Relaxed crystal structures

AlAsO3 (R-3), relaxed in r2SCAN:
{"group": "R-3", "cell": {"a": 4.757, "c": 19.988}, "sites": [["Al", "6c", 0, 0, 0.3333], ["As", "6c", 0, 0, 0.0936], ["O", "18f", 0.337, -0.0002, 0.0519]]}

Al2Mo3O12 (Ia-3d), relaxed in r2SCAN:
{"group": "Ia-3d", "cell": {"a": 12.398}, "sites": [["Al", "16a", 0, 0, 0], ["Mo", "24d", 0.375, 0, 0.25], ["O", "96h", 0.0397, 0.0397, 0.643]]}

AlAsO4 (P3221), relaxed in r2SCAN:
{"group": "P3_221", "cell": {"a": 5.039, "c": 11.272}, "sites": [["Al", "3a", 0.458, 0, "2/3"], ["As", "3b", 0.4561, 0, "1/6"], ["O", "6c", 0.1095, 0.7025, 0.7193], ["O", "6c", 0.1186, 0.7144, 0.2137]]}

Al2O(TeO3)2 (P-3m1), relaxed in r2SCAN:
{"group": "P-3m1", "cell": {"a": 5.652, "c": 7.816}, "sites": [["Al", "2c", 0, 0, 0.2196], ["Te", "2d", "1/3", "2/3", 0.1832], ["O", "1a", 0, 0, 0], ["O", "6i", 0.1687, 0.8313, 0.2988]]}

Al3(As4O6)(AsO4)3 (P-43n), relaxed in r2SCAN:
{"group": "P-43n", "cell": {"a": 9.353}, "sites": [["Al", "6d", 0.25, 0, 0.5], ["As", "6c", 0.25, 0.5, 0], ["As", "8e", 0.8781, 0.8781, 0.8781], ["O", "24i", 0.147, 0.1527, 0.5257], ["O", "12f", 0.2076, 0, 0]]}

AlSbO3 (R-3), relaxed in r2SCAN:
{"group": "R-3", "cell": {"a": 4.878, "c": 21.51}, "sites": [["Al", "6c", 0, 0, 0.3333], ["Sb", "6c", 0, 0, 0.0931], ["O", "18f", 0.3522, -0.0002, 0.0483]]}
